Relaxed point defects in W3SSe5 (Cmc21)

Each is one defect in a periodic cell, named by the atoms that it adds and removes. Nearby atoms may have rearranged, and its site needn't be the most stable one. Unless it was free, the lattice is the bulk crystal's, which may come from another functional.

One W vacancy (S6Se30W17, charge -3, atomic moments summing to 2.4 μB), relaxed in r2SCAN+rVV10:
53
Lattice="-9.8299 0 0 -4.9149 8.5136 0 0 0 -13.0764" pbc="T T T"
Se -8.213 0.971 -11.471
Se -3.21 3.73 -11.456
Se -6.557 3.781 -11.486
Se -11.478 6.674 -11.524
Se -8.185 6.653 -11.508
S -4.894 0.916 -11.371
Se -1.567 0.932 -11.405
S -9.81 3.872 -11.348
S -4.907 6.613 -11.317
W -6.497 1.831 -9.869
W -3.309 1.78 -9.803
W -4.889 4.733 -9.831
W -11.384 4.795 -9.845
W -8.219 4.789 -9.841
W -13.104 7.522 -9.809
W -6.538 7.52 -9.81
W -9.834 7.597 -9.823
Se -8.31 0.979 -8.29
Se -3.213 3.749 -8.208
Se -9.8 3.771 -8.177
Se -6.571 3.756 -8.215
Se -4.959 0.926 -8.098
Se -1.662 0.912 -8.13
Se -11.45 6.632 -8.131
Se -8.198 6.633 -8.143
Se -4.91 6.589 -8.117
Se -6.559 1.9 -4.936
Se -3.273 1.893 -4.941
Se -11.466 4.738 -4.937
Se -8.19 4.732 -4.935
Se -13.105 7.577 -4.938
Se -6.553 7.58 -4.938
S -9.829 1.897 -4.771
S -4.912 4.73 -4.77
S -9.829 7.572 -4.768
W -4.92 0.935 -3.26
W -8.216 0.965 -3.256
W -1.623 0.965 -3.256
W -9.835 3.769 -3.261
W -6.536 3.802 -3.253
W -3.296 3.799 -3.257
W -11.455 6.641 -3.255
W -8.209 6.639 -3.259
W -4.919 6.606 -3.262
Se -6.554 1.894 -1.584
Se -3.275 1.894 -1.587
Se -11.461 4.736 -1.587
Se -8.196 4.734 -1.589
Se -13.109 7.577 -1.588
Se -9.826 7.579 -1.554
Se -6.547 7.576 -1.588
Se -9.829 1.902 -1.546
Se -4.909 4.738 -1.55

One W vacancy (S6Se30W17, charge -5, atomic moments summing to 0.8 μB), relaxed in r2SCAN+rVV10:
53
Lattice="-9.8299 0 0 -4.9149 8.5136 0 0 0 -13.0764" pbc="T T T"
Se -8.184 0.923 -11.496
Se -3.223 3.741 -11.461
Se -11.454 6.639 -11.526
Se -8.178 6.659 -11.52
S -4.896 0.91 -11.41
Se -1.586 0.946 -11.438
Se -6.606 3.75 -11.446
S -4.913 6.58 -11.358
S -9.813 3.828 -11.278
W -6.451 1.78 -9.842
W -3.337 1.785 -9.831
W -4.904 4.724 -9.834
W -11.417 4.801 -9.817
W -8.252 4.832 -9.815
W -13.115 7.491 -9.849
W -6.514 7.509 -9.831
W -9.807 7.618 -9.825
Se -8.253 0.975 -8.287
Se -1.585 0.945 -8.202
Se -6.595 3.747 -8.215
Se -3.236 3.744 -8.204
Se -4.904 0.923 -8.072
Se -9.824 3.848 -8.111
Se -4.907 6.583 -8.131
Se -11.467 6.665 -8.139
Se -8.174 6.672 -8.135
Se -6.565 1.895 -4.944
Se -3.27 1.89 -4.949
Se -11.474 4.741 -4.934
Se -8.189 4.732 -4.942
Se -13.104 7.58 -4.947
Se -6.553 7.578 -4.94
S -9.836 1.9 -4.772
S -4.921 4.737 -4.778
S -9.833 7.577 -4.77
W -4.913 0.94 -3.259
W -8.223 0.956 -3.256
W -1.627 0.964 -3.252
W -9.831 3.776 -3.262
W -6.533 3.806 -3.253
W -3.314 3.792 -3.256
W -8.214 6.637 -3.257
W -4.906 6.608 -3.261
W -11.459 6.655 -3.253
Se -6.562 1.893 -1.579
Se -3.276 1.889 -1.573
Se -11.469 4.735 -1.59
Se -8.196 4.732 -1.582
Se -13.109 7.584 -1.566
Se -6.546 7.57 -1.581
Se -9.834 1.906 -1.543
Se -4.919 4.746 -1.537
Se -9.828 7.588 -1.543

One interstitial S atom (S7Se30W18, charge -2), relaxed in r2SCAN+rVV10:
55
Lattice="-9.8299 0 0 -4.9149 8.5136 0 0 0 -13.0764" pbc="T T T"
S -9.834 5.559 -13.057
Se -6.565 3.786 -11.351
Se -3.261 3.785 -11.354
Se -8.21 0.923 -11.33
Se -1.626 0.93 -11.326
Se -11.502 6.631 -11.32
Se -8.163 6.62 -11.318
S -4.917 0.937 -11.197
S -4.921 6.641 -11.164
S -9.829 3.752 -11.126
W -6.534 1.866 -9.687
W -3.289 1.873 -9.683
W -11.441 4.718 -9.654
W -8.209 4.713 -9.651
W -4.902 4.757 -9.687
W -9.824 7.58 -9.676
W -9.827 1.901 -9.626
W -13.14 7.555 -9.611
W -6.514 7.565 -9.61
Se -4.918 0.944 -7.989
Se -8.186 0.955 -7.985
Se -1.649 0.961 -7.986
Se -6.531 3.771 -8.027
Se -3.291 3.776 -8.021
Se -11.456 6.624 -7.995
Se -8.203 6.622 -7.997
Se -9.832 3.78 -7.948
Se -4.916 6.589 -7.939
Se -6.563 1.89 -5.104
Se -3.25 1.876 -5.105
Se -11.46 4.748 -5.091
Se -8.191 4.741 -5.095
Se -13.115 7.588 -5.058
Se -6.541 7.586 -5.063
S -4.91 4.768 -4.969
S -9.821 1.89 -4.913
S -9.821 7.565 -4.945
W -4.911 0.934 -3.466
W -6.507 3.805 -3.475
W -3.322 3.792 -3.485
W -8.211 0.978 -3.395
W -1.612 0.972 -3.395
W -9.83 3.771 -3.423
W -11.441 6.649 -3.417
W -8.219 6.639 -3.418
W -4.922 6.599 -3.402
Se -6.522 1.913 -1.771
Se -3.291 1.909 -1.777
Se -11.5 4.723 -1.789
Se -8.147 4.715 -1.786
Se -9.821 1.922 -1.688
Se -4.903 4.719 -1.73
Se -13.097 7.573 -1.739
Se -9.826 7.593 -1.722
Se -6.556 7.571 -1.738

One interstitial S atom (S7Se30W18, charge -1, atomic moments summing to 0.8 μB), loosely relaxed in r2SCAN+rVV10:
55
Lattice="-9.8299 0 0 -4.9149 8.5136 0 0 0 -13.0764" pbc="T T T"
S -9.84 5.557 -13.063
Se -8.297 0.894 -11.368
Se -1.714 0.895 -11.38
Se -6.65 3.747 -11.399
Se -3.349 3.747 -11.398
Se -8.28 6.567 -11.367
Se -11.636 6.608 -11.329
S -5.007 0.901 -11.246
S -5.007 6.602 -11.217
S -9.935 3.679 -11.147
W -9.919 1.847 -9.66
W -6.613 1.834 -9.728
W -3.379 1.832 -9.73
W -11.536 4.676 -9.688
W -8.302 4.653 -9.698
W -4.992 4.72 -9.734
W -13.246 7.529 -9.652
W -6.607 7.524 -9.683
W -9.93 7.552 -9.721
Se -6.619 3.738 -8.074
Se -3.382 3.737 -8.066
Se -8.297 6.58 -8.064
Se -8.263 0.926 -8.018
Se -4.999 0.907 -8.031
Se -1.745 0.903 -8.036
Se -9.921 3.735 -7.984
Se -11.557 6.591 -8.038
Se -5.022 6.556 -7.986
Se -6.484 1.918 -5.066
Se -3.163 1.931 -5.057
Se -8.092 4.772 -5.059
Se -11.367 4.787 -5.026
Se -13.032 7.619 -5.018
Se -6.45 7.627 -5.017
S -9.736 1.926 -4.869
S -4.799 4.799 -4.916
S -9.73 7.613 -4.904
W -8.132 1.007 -3.352
W -4.818 0.987 -3.422
W -9.721 3.801 -3.38
W -6.4 3.833 -3.436
W -3.225 3.827 -3.409
W -4.83 6.636 -3.355
W -11.351 6.709 -3.373
W -8.122 6.681 -3.386
W -1.526 1.015 -3.347
Se -8.015 4.747 -1.777
Se -6.439 1.946 -1.729
Se -3.199 1.943 -1.717
Se -11.377 4.78 -1.745
Se -4.815 4.757 -1.677
Se -13.011 7.61 -1.691
Se -6.467 7.608 -1.695
Se -9.721 7.668 -1.705
Se -9.732 1.956 -1.642

One interstitial Se atom (S6Se31W18, charge -2), relaxed in r2SCAN+rVV10:
55
Lattice="-9.8299 0 0 -4.9149 8.5136 0 0 0 -13.0764" pbc="T T T"
Se -9.834 5.516 -13.051
Se -8.212 0.929 -11.301
Se -1.622 0.936 -11.296
Se -6.568 3.793 -11.322
Se -3.254 3.792 -11.325
Se -11.511 6.644 -11.27
Se -8.148 6.633 -11.267
S -4.915 0.939 -11.169
S -9.826 3.75 -11.069
S -4.92 6.648 -11.134
W -6.534 1.87 -9.66
W -3.288 1.878 -9.655
W -4.9 4.762 -9.661
W -9.827 1.901 -9.588
W -11.443 4.722 -9.612
W -8.203 4.717 -9.608
W -13.145 7.564 -9.577
W -9.822 7.59 -9.638
W -6.507 7.576 -9.573
Se -8.183 0.96 -7.953
Se -4.917 0.952 -7.962
Se -1.65 0.969 -7.952
Se -6.523 3.772 -7.997
Se -3.294 3.778 -7.991
Se -11.458 6.633 -7.961
Se -8.199 6.631 -7.962
Se -9.831 3.782 -7.911
Se -4.915 6.59 -7.908
Se -6.564 1.884 -5.133
Se -3.25 1.867 -5.134
Se -11.466 4.744 -5.126
Se -8.188 4.736 -5.129
Se -13.121 7.589 -5.086
Se -6.538 7.586 -5.091
S -4.912 4.769 -5.006
S -9.822 7.565 -4.982
S -9.821 1.88 -4.946
W -4.912 0.931 -3.498
W -9.832 3.76 -3.467
W -6.498 3.798 -3.514
W -3.334 3.784 -3.525
W -8.218 6.639 -3.458
W -11.444 6.65 -3.458
W -8.213 0.976 -3.42
W -1.611 0.969 -3.422
W -4.924 6.595 -3.43
Se -11.518 4.711 -1.851
Se -6.521 1.91 -1.799
Se -3.294 1.905 -1.807
Se -8.135 4.703 -1.844
Se -4.904 4.714 -1.76
Se -13.096 7.568 -1.767
Se -9.828 7.591 -1.763
Se -6.56 7.566 -1.767
Se -9.822 1.925 -1.716

One interstitial Se atom (S6Se31W18, charge -1, atomic moments summing to 0.8 μB), relaxed in r2SCAN+rVV10:
55
Lattice="-9.8299 0 0 -4.9149 8.5136 0 0 0 -13.0764" pbc="T T T"
Se -9.842 5.53 -13.056
Se -8.285 0.902 -11.304
Se -1.697 0.904 -11.317
Se -6.638 3.756 -11.335
Se -3.33 3.758 -11.334
Se -11.623 6.62 -11.255
Se -8.261 6.579 -11.292
S -4.993 0.91 -11.181
S -4.99 6.614 -11.152
S -9.92 3.688 -11.073
W -6.601 1.842 -9.666
W -3.362 1.841 -9.668
W -4.976 4.73 -9.672
W -9.916 7.562 -9.653
W -9.904 1.854 -9.593
W -11.522 4.686 -9.617
W -8.287 4.662 -9.628
W -13.232 7.54 -9.583
W -6.589 7.535 -9.616
Se -8.248 0.936 -7.952
Se -4.983 0.918 -7.969
Se -1.73 0.913 -7.972
Se -6.6 3.746 -8.011
Se -3.368 3.746 -8
Se -11.54 6.603 -7.969
Se -8.28 6.592 -7.995
Se -9.906 3.741 -7.917
Se -5.006 6.563 -7.923
Se -6.498 1.909 -5.128
Se -3.177 1.92 -5.12
Se -11.385 4.779 -5.092
Se -8.104 4.764 -5.125
Se -13.051 7.612 -5.079
Se -6.465 7.62 -5.08
S -4.814 4.793 -4.984
S -9.746 7.607 -4.976
S -9.75 1.914 -4.935
W -4.833 0.977 -3.488
W -9.734 3.79 -3.451
W -6.411 3.824 -3.504
W -3.246 3.816 -3.478
W -8.14 6.674 -3.455
W -8.145 1.001 -3.414
W -1.54 1.008 -3.41
W -4.846 6.626 -3.417
W -11.364 6.704 -3.442
Se -8.028 4.737 -1.854
Se -6.45 1.94 -1.794
Se -3.216 1.934 -1.78
Se -11.401 4.767 -1.832
Se -13.024 7.602 -1.755
Se -6.485 7.601 -1.76
Se -9.737 7.658 -1.772
Se -9.745 1.951 -1.706
Se -4.832 4.747 -1.74

One interstitial W atom (S6Se30W19, charge +4, atomic moments summing to 1.9 μB), loosely relaxed in r2SCAN+rVV10:
55
Lattice="-9.8299 0 0 -4.9149 8.5136 0 0 0 -13.0764" pbc="T T T"
W -11.324 2.935 -13
Se -8.227 0.892 -11.413
Se -1.699 0.898 -11.425
Se -6.596 3.74 -11.431
Se -3.34 3.726 -11.397
Se -11.514 6.586 -11.414
Se -8.236 6.577 -11.444
S -4.965 0.897 -11.258
S -4.956 6.584 -11.266
S -9.907 3.732 -11.218
W -8.234 4.686 -9.771
W -4.97 4.728 -9.757
W -9.856 7.54 -9.755
W -6.569 7.493 -9.758
W -9.858 1.845 -9.734
W -6.567 1.839 -9.747
W -3.355 1.816 -9.729
W -11.504 4.696 -9.715
W -13.171 7.504 -9.741
Se -8.23 0.903 -8.084
Se -1.685 0.889 -8.094
Se -9.866 3.742 -8.061
Se -3.344 3.744 -8.09
Se -6.599 3.754 -8.099
Se -11.505 6.595 -8.081
Se -8.228 6.572 -8.099
Se -4.965 0.891 -8.046
Se -4.973 6.575 -8.048
Se -6.5 1.922 -4.996
Se -3.243 1.924 -4.997
Se -11.425 4.79 -4.995
Se -8.14 4.776 -5.01
Se -13.05 7.611 -4.996
Se -6.514 7.598 -5.005
S -4.881 4.775 -4.852
S -9.767 1.921 -4.842
S -9.797 7.622 -4.84
W -1.58 0.981 -3.359
W -9.77 3.81 -3.368
W -3.282 3.846 -3.36
W -8.151 0.992 -3.332
W -4.886 0.959 -3.32
W -6.495 3.832 -3.34
W -4.872 6.642 -3.34
W -11.404 6.705 -3.322
W -8.191 6.682 -3.339
Se -9.78 1.925 -1.668
Se -6.504 1.937 -1.662
Se -3.207 1.946 -1.682
Se -11.426 4.76 -1.71
Se -8.145 4.772 -1.682
Se -13.066 7.608 -1.665
Se -6.512 7.601 -1.683
Se -4.878 4.776 -1.638
Se -9.78 7.614 -1.607

One interstitial W atom (S6Se30W19, charge +2), relaxed in r2SCAN+rVV10:
55
Lattice="-9.8299 0 0 -4.9149 8.5136 0 0 0 -13.0764" pbc="T T T"
Se -8.153 0.916 -11.567
Se -1.639 0.928 -11.556
Se -6.535 3.784 -11.562
Se -3.28 3.779 -11.559
Se -11.437 6.606 -11.544
Se -8.186 6.613 -11.546
S -4.89 0.929 -11.391
S -9.819 3.795 -11.409
S -4.909 6.595 -11.411
W -9.802 1.911 -9.956
W -6.488 1.898 -9.893
W -3.287 1.899 -9.878
W -11.46 4.689 -9.881
W -8.171 4.706 -9.885
W -4.901 4.744 -9.866
W -13.125 7.503 -9.894
W -6.503 7.514 -9.887
W -9.802 7.582 -9.863
Se -8.132 0.903 -8.294
Se -1.643 0.92 -8.261
Se -4.899 0.946 -8.169
Se -9.819 3.81 -8.202
Se -6.542 3.776 -8.207
Se -3.274 3.778 -8.199
Se -11.461 6.603 -8.22
Se -8.174 6.608 -8.208
Se -4.905 6.608 -8.165
W -9.774 1.842 -6.849
Se -6.579 1.907 -4.885
Se -3.282 1.897 -4.882
Se -11.475 4.742 -4.88
Se -8.208 4.734 -4.886
Se -13.126 7.586 -4.884
Se -6.564 7.589 -4.886
S -4.928 4.74 -4.724
S -9.838 7.576 -4.736
S -9.862 1.913 -4.538
W -8.194 0.947 -3.167
W -4.935 0.935 -3.225
W -1.688 0.939 -3.156
W -9.849 3.833 -3.163
W -6.557 3.808 -3.214
W -3.311 3.805 -3.218
W -8.226 6.644 -3.222
W -4.936 6.616 -3.218
W -11.466 6.65 -3.219
Se -9.846 1.91 -1.49
Se -6.545 1.906 -1.544
Se -3.321 1.909 -1.536
Se -4.926 4.744 -1.525
Se -11.5 4.761 -1.538
Se -8.187 4.755 -1.534
Se -6.567 7.55 -1.532
Se -13.118 7.558 -1.541
Se -9.839 7.583 -1.524

One interstitial W atom (S6Se30W19, charge +3, atomic moments summing to 2.8 μB), loosely relaxed in r2SCAN+rVV10:
55
Lattice="-9.8299 0 0 -4.9149 8.5136 0 0 0 -13.0764" pbc="T T T"
W -11.325 2.939 -12.99
Se -6.601 3.757 -11.452
Se -8.242 6.594 -11.464
Se -8.235 0.911 -11.437
Se -1.711 0.905 -11.433
Se -3.355 3.745 -11.421
Se -11.52 6.604 -11.439
S -4.971 0.918 -11.284
S -4.962 6.6 -11.287
S -9.9 3.748 -11.238
W -9.862 1.865 -9.75
W -6.575 1.856 -9.774
W -8.236 4.703 -9.788
W -4.976 4.745 -9.775
W -13.175 7.526 -9.766
W -6.576 7.505 -9.776
W -9.864 7.563 -9.78
W -3.362 1.836 -9.747
W -11.504 4.711 -9.746
Se -8.234 0.92 -8.098
Se -4.973 0.909 -8.062
Se -1.689 0.905 -8.105
Se -9.868 3.76 -8.073
Se -6.602 3.769 -8.113
Se -3.346 3.763 -8.105
Se -11.508 6.608 -8.102
Se -8.236 6.59 -8.112
Se -4.974 6.592 -8.064
Se -6.496 1.906 -4.979
Se -3.241 1.905 -4.986
Se -11.422 4.778 -4.984
Se -8.133 4.758 -4.995
Se -13.047 7.592 -4.983
Se -6.51 7.58 -4.991
S -9.76 1.9 -4.83
S -4.879 4.758 -4.84
S -9.79 7.605 -4.826
W -9.765 3.793 -3.35
W -4.882 0.938 -3.298
W -8.141 0.971 -3.309
W -1.575 0.964 -3.34
W -6.489 3.817 -3.312
W -3.274 3.827 -3.342
W -4.871 6.623 -3.316
W -11.398 6.693 -3.301
W -8.18 6.662 -3.312
Se -9.777 1.913 -1.651
Se -3.203 1.929 -1.667
Se -11.418 4.75 -1.7
Se -8.141 4.754 -1.659
Se -6.505 7.584 -1.657
Se -6.499 1.919 -1.638
Se -4.87 4.757 -1.616
Se -13.063 7.589 -1.644
Se -9.773 7.596 -1.585

S in place of one W atom (S7Se30W17, charge +2), relaxed in r2SCAN+rVV10:
54
Lattice="-9.8299 0 0 -4.9149 8.5136 0 0 0 -13.0764" pbc="T T T"
Se -1.667 0.818 -11.482
Se -6.557 3.776 -11.465
Se -3.264 3.776 -11.488
Se -11.459 6.635 -11.492
Se -8.221 6.64 -11.53
Se -8.119 0.935 -11.409
S -4.856 0.918 -11.341
S -9.768 3.907 -11.325
S -4.89 6.627 -11.271
W -6.458 1.817 -9.859
W -3.31 1.86 -9.796
S -10.542 2.306 -9.818
W -4.899 4.74 -9.8
W -11.451 4.752 -9.8
W -8.173 4.825 -9.798
W -6.589 7.461 -9.794
W -9.814 7.578 -9.795
W -13.048 7.504 -9.743
Se -8.171 0.882 -8.202
Se -6.559 3.744 -8.18
Se -1.675 0.843 -8.131
Se -4.921 0.929 -8.076
Se -3.27 3.767 -8.12
Se -9.746 3.86 -8.094
Se -11.423 6.583 -8.09
Se -8.222 6.643 -8.07
Se -4.912 6.603 -8.091
Se -13.103 7.58 -4.952
Se -6.561 1.899 -4.948
Se -3.276 1.895 -4.946
Se -11.471 4.738 -4.943
Se -8.192 4.73 -4.942
Se -6.555 7.579 -4.944
S -9.825 1.894 -4.79
S -4.914 4.733 -4.786
S -9.832 7.572 -4.785
W -4.93 0.929 -3.284
W -8.216 0.964 -3.281
W -1.621 0.973 -3.279
W -9.842 3.76 -3.282
W -6.541 3.803 -3.276
W -3.303 3.801 -3.282
W -11.46 6.647 -3.28
W -8.219 6.64 -3.284
W -4.922 6.606 -3.289
Se -9.825 1.897 -1.576
Se -6.555 1.892 -1.618
Se -3.281 1.896 -1.626
Se -11.468 4.735 -1.623
Se -8.197 4.734 -1.626
Se -4.914 4.739 -1.583
Se -13.113 7.576 -1.621
Se -9.83 7.577 -1.585
Se -6.55 7.573 -1.63

Se in place of one W atom (S6Se31W17, charge +2), relaxed in r2SCAN+rVV10:
54
Lattice="-9.8299 0 0 -4.9149 8.5136 0 0 0 -13.0764" pbc="T T T"
Se -1.708 0.77 -11.512
Se -6.558 3.767 -11.459
Se -3.258 3.763 -11.481
Se -11.459 6.625 -11.494
Se -8.227 6.628 -11.534
Se -8.09 0.905 -11.441
S -9.757 3.961 -11.352
S -4.855 0.904 -11.342
S -4.892 6.616 -11.268
W -6.453 1.8 -9.861
W -3.317 1.847 -9.792
Se -10.431 2.234 -9.799
W -4.894 4.728 -9.797
W -11.454 4.755 -9.794
W -8.161 4.838 -9.789
W -6.603 7.433 -9.791
W -9.814 7.567 -9.792
W -13.041 7.49 -9.745
Se -8.152 0.867 -8.194
Se -6.557 3.732 -8.179
Se -1.722 0.798 -8.085
Se -4.925 0.919 -8.073
Se -3.267 3.754 -8.119
Se -9.74 3.907 -8.052
Se -11.425 6.58 -8.083
Se -8.225 6.641 -8.055
Se -4.91 6.594 -8.092
Se -6.552 1.896 -4.951
Se -13.093 7.577 -4.955
Se -3.267 1.892 -4.948
Se -11.462 4.735 -4.945
Se -8.182 4.727 -4.944
Se -6.546 7.575 -4.946
S -9.816 1.892 -4.793
S -4.905 4.729 -4.79
S -9.822 7.568 -4.789
W -4.921 0.925 -3.288
W -8.207 0.96 -3.284
W -1.613 0.969 -3.283
W -9.833 3.757 -3.285
W -6.531 3.799 -3.28
W -3.294 3.798 -3.285
W -11.45 6.644 -3.283
W -8.21 6.636 -3.287
W -4.912 6.602 -3.293
Se -9.817 1.893 -1.579
Se -6.545 1.888 -1.622
Se -3.272 1.892 -1.63
Se -11.459 4.731 -1.627
Se -8.187 4.73 -1.629
Se -4.905 4.735 -1.585
Se -13.104 7.572 -1.625
Se -9.821 7.573 -1.588
Se -6.541 7.568 -1.634

Se in place of one W atom (S6Se31W17, charge -2), loosely relaxed in r2SCAN+rVV10:
54
Lattice="-9.8299 0 0 -4.9149 8.5136 0 0 0 -13.0764" pbc="T T T"
Se -8.374 0.917 -11.563
Se -1.661 0.912 -11.551
Se -6.539 3.814 -11.476
Se -3.263 3.805 -11.475
Se -11.472 6.642 -11.474
Se -8.165 6.6 -11.518
S -4.753 0.913 -11.388
S -9.812 3.788 -11.311
S -4.934 6.607 -11.318
Se -6.566 1.197 -9.846
W -9.947 1.896 -9.819
W -3.171 1.891 -9.813
W -11.426 4.727 -9.814
W -8.196 4.759 -9.807
W -4.904 4.763 -9.817
W -9.734 7.542 -9.818
W -13.193 7.567 -9.813
W -6.543 7.562 -9.808
Se -3.268 3.809 -8.162
Se -11.468 6.647 -8.166
Se -8.352 0.926 -8.082
Se -4.789 0.92 -8.067
Se -1.653 0.921 -8.08
Se -9.815 3.787 -8.121
Se -6.537 3.829 -8.138
Se -8.173 6.61 -8.111
Se -4.931 6.597 -8.116
Se -6.557 1.901 -4.939
Se -3.282 1.898 -4.935
Se -11.47 4.738 -4.942
Se -8.188 4.73 -4.942
Se -13.107 7.567 -4.934
Se -6.555 7.569 -4.934
S -9.83 1.896 -4.777
S -4.913 4.729 -4.781
S -9.829 7.569 -4.778
W -4.927 0.926 -3.266
W -8.219 0.963 -3.264
W -1.623 0.966 -3.265
W -9.837 3.769 -3.268
W -6.535 3.806 -3.262
W -3.302 3.807 -3.262
W -11.448 6.639 -3.263
W -8.22 6.634 -3.264
W -4.922 6.594 -3.265
Se -9.833 1.902 -1.563
Se -6.554 1.898 -1.599
Se -3.281 1.896 -1.604
Se -11.465 4.737 -1.596
Se -8.191 4.73 -1.594
Se -13.108 7.566 -1.603
Se -9.829 7.577 -1.558
Se -6.553 7.571 -1.603
Se -4.918 4.734 -1.55

Se in place of one W atom (S6Se31W17, charge +1, atomic moments summing to 0.8 μB), relaxed in r2SCAN+rVV10:
54
Lattice="-9.8299 0 0 -4.9149 8.5136 0 0 0 -13.0764" pbc="T T T"
Se -1.72 0.776 -11.519
Se -6.554 3.763 -11.456
Se -3.254 3.757 -11.48
Se -11.455 6.622 -11.5
Se -8.221 6.629 -11.531
Se -8.104 0.9 -11.444
S -9.751 3.961 -11.357
S -4.873 0.905 -11.342
S -4.894 6.609 -11.278
W -6.462 1.806 -9.84
W -3.322 1.835 -9.796
Se -10.433 2.234 -9.809
W -4.891 4.725 -9.801
W -11.443 4.764 -9.8
W -8.161 4.83 -9.794
W -6.594 7.44 -9.796
W -13.05 7.497 -9.769
W -9.814 7.569 -9.796
Se -8.148 0.881 -8.192
Se -6.553 3.739 -8.176
Se -1.718 0.798 -8.093
Se -4.918 0.918 -8.073
Se -3.259 3.756 -8.128
Se -9.745 3.911 -8.058
Se -11.433 6.595 -8.092
Se -8.221 6.638 -8.065
Se -4.904 6.593 -8.102
Se -13.095 7.573 -4.952
Se -6.55 1.895 -4.949
Se -3.267 1.891 -4.946
Se -11.462 4.734 -4.944
Se -8.183 4.727 -4.943
Se -6.545 7.574 -4.944
S -9.818 1.891 -4.792
S -4.906 4.728 -4.791
S -9.823 7.568 -4.79
W -4.918 0.925 -3.284
W -8.209 0.96 -3.279
W -1.612 0.967 -3.278
W -9.831 3.757 -3.281
W -6.529 3.798 -3.277
W -3.295 3.798 -3.28
W -11.448 6.641 -3.278
W -8.212 6.636 -3.282
W -4.911 6.599 -3.286
Se -9.818 1.894 -1.574
Se -6.545 1.889 -1.617
Se -3.272 1.891 -1.623
Se -11.459 4.73 -1.621
Se -8.186 4.728 -1.623
Se -4.905 4.734 -1.579
Se -13.102 7.57 -1.618
Se -9.822 7.574 -1.581
Se -6.541 7.567 -1.627

Se in place of one W atom (S6Se31W17, charge -1, atomic moments summing to 0.8 μB), loosely relaxed in r2SCAN+rVV10:
54
Lattice="-9.8299 0 0 -4.9149 8.5136 0 0 0 -13.0764" pbc="T T T"
Se -8.363 0.913 -11.563
Se -1.643 0.916 -11.535
Se -6.541 3.824 -11.459
Se -3.279 3.797 -11.467
Se -11.47 6.636 -11.476
Se -8.169 6.605 -11.519
S -4.745 0.904 -11.386
S -9.82 3.793 -11.314
S -4.93 6.623 -11.318
Se -6.566 1.178 -9.835
W -9.919 1.914 -9.816
W -3.175 1.874 -9.812
W -11.432 4.725 -9.813
W -8.203 4.76 -9.806
W -4.935 4.781 -9.819
W -9.739 7.539 -9.816
W -13.179 7.564 -9.812
W -6.547 7.556 -9.807
Se -6.537 3.83 -8.162
Se -3.286 3.802 -8.17
Se -11.467 6.64 -8.159
Se -8.344 0.923 -8.082
Se -4.779 0.912 -8.064
Se -1.637 0.922 -8.093
Se -9.822 3.791 -8.117
Se -8.175 6.613 -8.107
Se -4.926 6.612 -8.113
Se -6.556 1.901 -4.938
Se -3.28 1.897 -4.934
Se -11.471 4.737 -4.938
Se -8.19 4.731 -4.939
Se -13.107 7.569 -4.934
Se -6.557 7.571 -4.933
S -9.83 1.896 -4.778
S -4.915 4.73 -4.781
S -9.829 7.569 -4.779
W -4.926 0.926 -3.267
W -8.218 0.964 -3.265
W -1.624 0.966 -3.265
W -9.836 3.767 -3.268
W -6.537 3.805 -3.263
W -3.304 3.805 -3.264
W -11.451 6.64 -3.264
W -8.221 6.635 -3.264
W -4.923 6.597 -3.268
Se -9.831 1.901 -1.565
Se -6.553 1.897 -1.601
Se -3.282 1.895 -1.605
Se -11.466 4.735 -1.601
Se -8.192 4.73 -1.598
Se -4.917 4.736 -1.555
Se -13.11 7.568 -1.606
Se -9.83 7.575 -1.561
Se -6.552 7.57 -1.606

W in place of one S atom (S5Se30W19, charge +2), relaxed in r2SCAN+rVV10:
54
Lattice="-9.8299 0 0 -4.9149 8.5136 0 0 0 -13.0764" pbc="T T T"
Se -8.182 0.944 -11.551
Se -1.66 0.963 -11.564
W -9.887 3.806 -11.601
Se -6.558 3.766 -11.553
Se -8.22 6.618 -11.563
Se -3.268 3.754 -11.545
Se -11.448 6.622 -11.543
S -4.921 0.945 -11.403
S -4.918 6.618 -11.403
W -6.508 1.861 -9.878
W -3.321 1.854 -9.867
W -9.831 1.97 -9.903
W -11.405 4.689 -9.859
W -8.267 4.683 -9.901
W -4.907 4.753 -9.881
W -13.127 7.543 -9.874
W -6.527 7.548 -9.89
W -9.823 7.619 -9.873
Se -8.183 0.95 -8.224
Se -1.655 0.942 -8.224
Se -6.553 3.765 -8.227
Se -3.298 3.757 -8.206
Se -11.456 6.645 -8.207
Se -8.204 6.633 -8.225
Se -4.927 6.619 -8.18
Se -4.922 0.943 -8.148
Se -9.83 3.772 -8.096
Se -6.55 1.898 -4.906
Se -3.27 1.893 -4.906
Se -11.468 4.739 -4.905
Se -8.175 4.735 -4.909
Se -13.097 7.568 -4.901
Se -6.549 7.574 -4.902
S -9.82 1.885 -4.75
S -4.905 4.728 -4.745
S -9.824 7.567 -4.75
W -9.827 3.761 -3.258
W -4.917 0.924 -3.24
W -8.209 0.963 -3.232
W -1.618 0.968 -3.233
W -6.529 3.799 -3.23
W -3.296 3.795 -3.231
W -11.442 6.641 -3.228
W -8.217 6.638 -3.233
W -4.915 6.598 -3.236
Se -6.54 1.891 -1.579
Se -3.277 1.888 -1.578
Se -11.439 4.72 -1.577
Se -8.201 4.721 -1.58
Se -13.102 7.567 -1.577
Se -6.544 7.57 -1.58
Se -9.82 1.914 -1.532
Se -4.906 4.733 -1.532
Se -9.821 7.578 -1.534
